Relaxed structures: amorphous Si34N29B28H9 at 2.519 g/cm³

A learned potential made each cell by melting and quenching, and DFT then relaxed it at 0 K.

A cell of the glass, at a fixed density (B30H9N31Si36), relaxed in r2SCAN+rVV10:
106
Lattice="10.5448 0 0 0 10.5448 0 0 0 10.5448" pbc="T T T"
Si 9.227 8.496 0.207
N 8.706 0.948 0.274
Si 2.327 2.594 0.543
N 7.821 7.566 0.511
B 7.467 1.671 0.744
Si 0.549 4.037 0.688
B 3.27 7.16 0.985
Si 8.012 5.994 1.223
Si 10.185 0.794 1.357
Si 4.371 3.939 1.423
Si 3.487 9.997 1.361
Si 1.292 6.139 1.491
B 3.294 5.601 1.658
Si 5.626 9.335 1.914
Si 7.862 3.31 2.013
B 3.119 8.199 2.3
Si 10.123 9.107 2.299
Si 7.015 0.66 2.516
Si 2.444 1.32 2.462
Si 10.16 2.874 2.485
Si 6.33 5.029 2.476
Si 9.818 6.606 2.67
B 3.999 6.796 2.754
H 6.028 1.41 3.291
B 2.685 5.706 3.292
Si 1.68 9.083 3.255
Si 3.69 3.007 3.497
B 5.416 6.317 3.641
B 2.605 7.351 3.718
Si 6.218 8.063 3.802
Si 8.601 10.047 3.82
H 3.812 0.26 4.12
N 3.074 4.575 4.345
N 9.416 6.429 4.347
N 7.801 8.526 4.277
Si 1.249 0.46 4.435
N 4.698 2.276 4.696
B 4.639 0.845 4.756
Si 0.326 2.848 4.756
B 8.653 7.57 5.012
H 5.259 8.467 5.032
B 9.796 0.562 5.111
Si 4.576 5.428 5.127
N 1.716 1.952 5.277
N 9.468 2.056 5.304
B 5.806 2.895 5.383
N 0.697 4.419 5.429
Si 9.734 5.238 5.55
N 5.489 0.095 5.594
B 8.269 2.753 5.588
B 2.193 4.384 5.619
N 6.978 2.087 5.691
N 8.323 4.212 5.738
Si 2.651 7.766 5.653
N 5.759 4.273 5.783
H 9.478 8.217 5.76
B 6.725 0.685 6.027
H 7.912 7.14 5.994
B 4.967 9.326 6.083
N 3.553 6.383 6.247
N 3.487 9.227 6.166
B 7.054 4.735 6.298
B 2.563 2.234 6.425
N 1.105 8.007 6.369
N 9.981 10.455 6.459
B 2.742 10.354 6.597
N 2.832 3.633 6.752
B 10.312 7.633 6.752
N 9.704 6.243 7.012
Si 0.893 9.677 6.972
N 7.439 10.456 7
N 3.225 1.12 7.063
H 6.402 8.089 7.056
B 8.184 6.637 7.289
B 8.828 10.485 7.326
N 7.093 5.678 7.376
N 5.65 8.714 7.354
B 4.04 6.456 7.613
H 9.878 8.339 7.631
B 3.841 3.89 7.812
B 4.302 1.391 8.008
H 1.369 5.175 7.962
H 8.112 7.603 7.988
B 6.348 9.949 7.967
N 4.377 5.187 8.217
N 5.262 0.422 8.44
B 4.793 7.824 8.404
Si 0.046 5.602 8.458
N 4.391 2.754 8.564
N 9.16 0.075 8.696
Si 6.004 5.596 8.748
Si 1.443 9.256 9.225
Si 9.763 1.534 9.338
N 5.833 7.162 9.364
Si 9.508 3.864 9.524
B 6.063 0.537 9.587
N 6.909 9.824 9.555
N 6.56 4.319 9.734
Si 3.5 8.476 9.908
B 8.412 10.177 9.873
Si 5.39 3.087 9.976
Si 0.444 7.278 10.043
Si 1.244 0.829 10.11
N 6.296 1.676 10.386
B 7.834 4.331 10.5
Si 6.41 8.306 10.453

A cell of the glass, at a fixed density (B31H10N31Si37), relaxed in r2SCAN+rVV10:
109
Lattice="10.623 0 0 0 10.623 0 0 0 10.623" pbc="T T T"
B 9.575 1.911 0.126
Si 0.585 2.958 0.119
Si 2.744 5.824 0.071
N 8.1 7.647 0.098
B 2.463 2.585 0.32
B 10.256 10.125 0.328
Si 5.419 9.003 0.418
B 9.613 5.056 0.493
Si 7.168 6.253 0.507
B 3.495 4.032 0.632
H 7.755 9.847 0.635
N 8.291 4.924 0.898
B 6.198 2.767 1.011
B 3.019 1.189 1.127
N 1.488 6.515 1.064
N 2.243 8.952 1.12
N 0.059 4.307 1.337
B 4.879 3.659 1.615
N 0.224 10.579 1.555
B 7.8 3.842 1.75
B 2.156 7.666 1.725
B 0.977 5.428 1.818
H 10.433 0.83 1.86
Si 4.857 1.413 1.949
B 3.239 2.78 1.885
Si 1.897 10.409 1.961
N 8.775 3.05 2.522
B 10.111 3.482 2.56
B 6.286 3.826 2.591
Si 5.062 9.74 2.586
H 2.569 3.055 2.828
Si 6.619 5.958 2.808
N 2.578 7.542 3.09
N 1.216 5.451 3.191
N 8.379 0.407 3.415
B 8.331 8.221 3.441
Si 7.145 9.796 3.498
N 0.296 3.224 3.738
B 1.584 6.765 3.694
N 7.965 6.821 3.658
N 2.127 10.133 3.672
Si 7.98 2.081 3.772
N 6.433 2.822 3.768
N 9.586 8.823 3.891
B 9.598 10.326 3.919
Si 3.293 8.851 4.016
B 1.12 4.342 4.053
Si 4.785 2.4 4.178
Si 5.019 6.207 4.427
N 0.032 0.464 4.579
N 0.779 7.153 4.82
B 10.158 7.824 4.815
B 1.38 10.562 4.789
Si 10.437 2.114 5.028
Si 3.797 4.412 5.05
B 8.099 6.67 5.118
H 2.43 2.352 5.233
N 8.758 2.297 5.303
N 1.886 4.517 5.309
Si 6.29 9.953 5.67
N 9.205 7.265 5.774
Si 4.565 0.833 5.889
Si 5.136 8.005 5.919
B 1.96 3.083 6.105
Si 1.271 6.089 6.073
B 3.203 8.277 6.136
Si 6.585 5.98 6.23
N 0.6 2.572 6.453
Si 2.576 10.219 6.479
H 7.124 1.426 6.595
B 8.284 1.784 6.551
H 6.325 3.512 6.631
N 2.574 6.968 6.664
H 8.88 9.55 6.893
B 9.691 6.89 7.101
N 0.03 5.789 7.228
Si 3.495 3.665 7.3
Si 5.545 2.371 7.438
N 9.044 1.464 7.744
B 6.026 7.424 7.698
Si 7.314 4.337 7.767
Si 10.571 2.237 7.948
Si 3.289 5.985 7.897
B 8.696 8.97 7.918
H 7.182 7.202 7.963
Si 6.168 9.423 7.975
N 9.331 7.729 8.19
H 0.653 0.977 8.602
B 4.852 6.687 8.637
Si 2.064 0.095 8.725
Si 0.447 5.189 8.8
N 7.778 9.614 8.906
Si 8.227 0.719 9.126
N 0.255 3.481 9.07
N 2.052 5.641 9.092
Si 3.839 2.923 9.417
Si 5.915 5.29 9.473
Si 4.895 0.115 9.655
Si 6.332 1.91 9.734
Si 9.571 7.515 9.903
B 3.129 1.167 9.976
N 10.049 5.867 10.005
Si 3.9 7.647 10.02
Si 1.741 8.851 10.062
N 10.591 8.826 10.321
N 9.415 0.574 10.365
H 8.706 2.674 10.415
B 5.177 3.784 10.544
B 7.416 8.965 10.491

A cell of the glass, at a fixed density (B30H9N31Si36), relaxed in r2SCAN+rVV10:
106
Lattice="10.5448 0 0 0 10.5448 0 0 0 10.5448" pbc="T T T"
B 5.82 9.547 0.008
Si 10.038 3.671 0.174
N 4.158 4.763 0.314
Si 0.652 0.176 0.426
Si 1.019 8.451 0.388
B 8.165 6.181 0.503
Si 3.362 3.38 0.833
Si 9.964 6.879 0.979
N 4.958 6.964 1.083
B 5.005 5.519 1.192
N 3.611 0.474 1.321
B 7.489 9.268 1.254
N 7.322 1.819 1.403
Si 1.302 3.505 1.683
H 3.466 10.091 1.705
Si 8.782 2.621 1.833
N 6.129 9.545 1.775
H 8.526 9.502 1.77
N 4.446 2.746 1.966
Si 1.18 5.756 1.99
B 4.364 1.332 2.147
N 5.896 4.821 2.088
H 6.702 1.603 2.177
Si 10.398 1.129 2.342
Si 7.457 5.639 2.302
Si 2.117 7.81 2.354
Si 5.602 7.912 2.364
B 5.435 3.584 2.639
N 6.991 7.16 2.988
B 6.112 10.375 3.009
N 5.183 0.842 3.232
Si 10.502 7.903 3.177
Si 8.545 4.064 3.713
N 4.685 8.333 3.736
Si 9.824 10.007 3.752
Si 1.118 2.239 3.946
H 3.932 5.029 3.85
B 3.184 8.577 3.944
H 2.936 9.792 3.905
N 5.807 3.097 3.953
Si 1.367 4.613 3.993
B 5.044 1.902 4.252
Si 7.594 10.005 4.346
B 6.912 3.429 4.747
B 10.272 3.677 4.735
Si 7.298 7.502 4.662
B 5.468 8.955 4.745
B 3.172 5.048 4.79
Si 9.545 7.122 5.085
N 2.67 7.945 5.238
N 4.095 1.719 5.267
Si 0.487 0.463 5.55
B 3.953 0.321 5.604
B 2.915 6.564 5.584
N 5.117 9.98 5.615
N 7.461 0.446 5.732
B 10.111 2.303 5.769
N 3.376 4.082 5.988
H 5.21 6.359 5.972
Si 9.793 5.084 6.09
B 3.483 2.691 6.184
N 6.973 3.192 6.241
B 6.368 6.577 6.15
N 2.753 0.02 6.366
Si 8.292 1.794 6.401
B 6.231 -0.001 6.518
Si 7.523 4.97 6.64
Si 2.383 8.903 6.63
H 0.265 2.659 6.856
N 3.009 6.239 7.011
B 3.235 4.853 7.183
Si 9.289 7.812 7.3
N 5.831 1.154 7.448
B 6.182 2.517 7.396
Si 0.235 9.494 7.352
N 3.071 2.155 7.495
B 2.962 0.748 7.639
Si 6.895 7.882 7.601
N 6.44 9.54 7.711
N 3.471 8.46 7.859
B 3.461 7.082 8.071
Si 10.333 5.861 8.352
B 6.053 0.138 8.488
N 3.393 4.348 8.523
Si 0.171 2.814 8.613
Si 8.501 2.022 8.712
B 3.185 2.946 8.685
H 1.215 6.085 8.676
N 3.175 0.066 8.892
Si 10.295 0.546 8.932
B 3.773 9.312 8.948
Si 7.512 5.355 9.016
N 6.752 6.915 9.037
Si 6.156 3.513 9.176
N 3.831 6.621 9.372
B 3.738 5.248 9.59
H 1.659 8.169 9.626
N 5.956 0.335 9.911
N 3.152 2.406 10.006
B 9.342 5.395 10.032
N 4.57 8.864 10.085
B 7.352 7.422 10.235
Si 2.785 0.797 10.391
Si 6.748 1.74 10.373
B 4.436 7.481 10.359
N 7.192 8.785 10.523

A cell of the glass, at a fixed density (B31H10N31Si37), relaxed in r2SCAN+rVV10:
109
Lattice="10.623 0 0 0 10.623 0 0 0 10.623" pbc="T T T"
Si 2.842 5.124 0.048
B 5.709 10.317 0.028
H 10.44 4.707 0.05
Si 4.795 8.189 0.277
Si 7.572 0.628 0.507
Si 0.961 3.837 0.505
Si 8.508 7.158 0.518
B 7.114 2.609 0.897
B 5.374 3.193 0.931
B 3.189 0.683 1.128
B 4.449 4.67 1.203
B 4.119 9.808 1.201
Si 1.12 0.259 1.255
B 4.944 0.61 1.255
Si 7.096 5.857 1.703
B 1.985 7.51 1.929
B 8.392 10.309 2.046
Si 8.728 3.04 2.135
Si 5.113 6.764 2.152
Si 9.812 1 2.41
Si 9.084 8.517 2.35
Si 0.74 8.962 2.379
Si 6.01 1.83 2.478
B 4.435 3.339 2.455
Si 0.154 4.027 2.645
Si 3.623 8.566 2.627
Si 3.107 1.804 2.87
N 0.137 5.705 3.193
B 1.316 6.635 3.196
Si 4.041 5.094 3.386
Si 7.846 4.628 3.55
Si 7.383 0.079 3.652
N 8.736 7.728 3.905
N 10.591 0.773 4.02
Si 1.035 2.232 4.038
B 0.606 10.046 4.091
Si 5.811 3.78 4.206
Si 9.501 6.198 4.266
N 3.755 8.995 4.346
N 6.733 9.171 4.365
N 1.852 6.905 4.525
B 7.583 8.032 4.735
B 2.656 5.666 4.837
Si 3.745 1.141 5.028
H 1.966 4.696 4.993
Si 2.386 8.326 5.238
Si 5.253 9.411 5.155
N 1.074 9.491 5.324
Si 8.639 0.874 5.496
N 5.209 0.449 5.637
H 2.612 0.475 5.667
N 1.138 2.668 5.73
N 3.668 2.721 5.729
H 3.491 5.814 5.706
N 9.236 2.429 5.975
B 4.903 3.423 5.972
N 9.777 6.313 5.975
N 7.336 7.202 5.965
H 9.279 9.32 5.978
H 8.455 2.968 6.348
B 2.397 3.118 6.284
B 10.487 3.079 6.297
B 8.348 6.214 6.433
N 9.594 10.203 6.411
B 0.479 10.011 6.522
N 5.285 8.552 6.629
N 7.407 0.592 6.822
B 0.178 5.608 6.79
B 6.141 7.432 6.848
B 6.005 0.592 6.892
N 2.835 8.074 6.874
N 10.484 4.222 7.184
N 5.156 3.993 7.284
N 7.983 5.098 7.286
B 4.015 8.824 7.316
N 2.588 3.918 7.466
N 1.298 6.187 7.552
H 10.212 7.961 7.778
N 0.994 10.23 7.799
B 3.901 4.223 7.946
B 1.979 7.493 7.872
Si 8.538 10.461 7.92
Si 6.45 4.973 7.97
B 2.237 5.194 7.961
N 5.826 6.565 7.965
N 3.81 9.861 8.248
H 0.264 0.057 8.357
H 1.008 2.494 8.402
Si 9.244 4.461 8.356
N 9.617 7.763 8.569
Si 5.02 0.392 8.746
N 3.488 5.341 8.907
B 8.575 8.661 8.864
Si 2.237 9.8 8.967
N 8.587 3.039 9.139
N 1.979 8.069 9.197
Si 4.826 6.527 9.379
Si 9.194 1.417 9.506
N 6.634 4.456 9.611
Si 10.056 6.375 9.652
Si 0.849 1.959 9.77
H 3.213 3.012 9.776
B 7.468 3.359 10.011
N 7.781 8.344 10.018
B 2.137 0.578 10.297
Si 4.156 1.967 10.31
B 6.575 8.919 10.418
B 5.773 5.133 10.603
Si 1.559 7.08 10.606
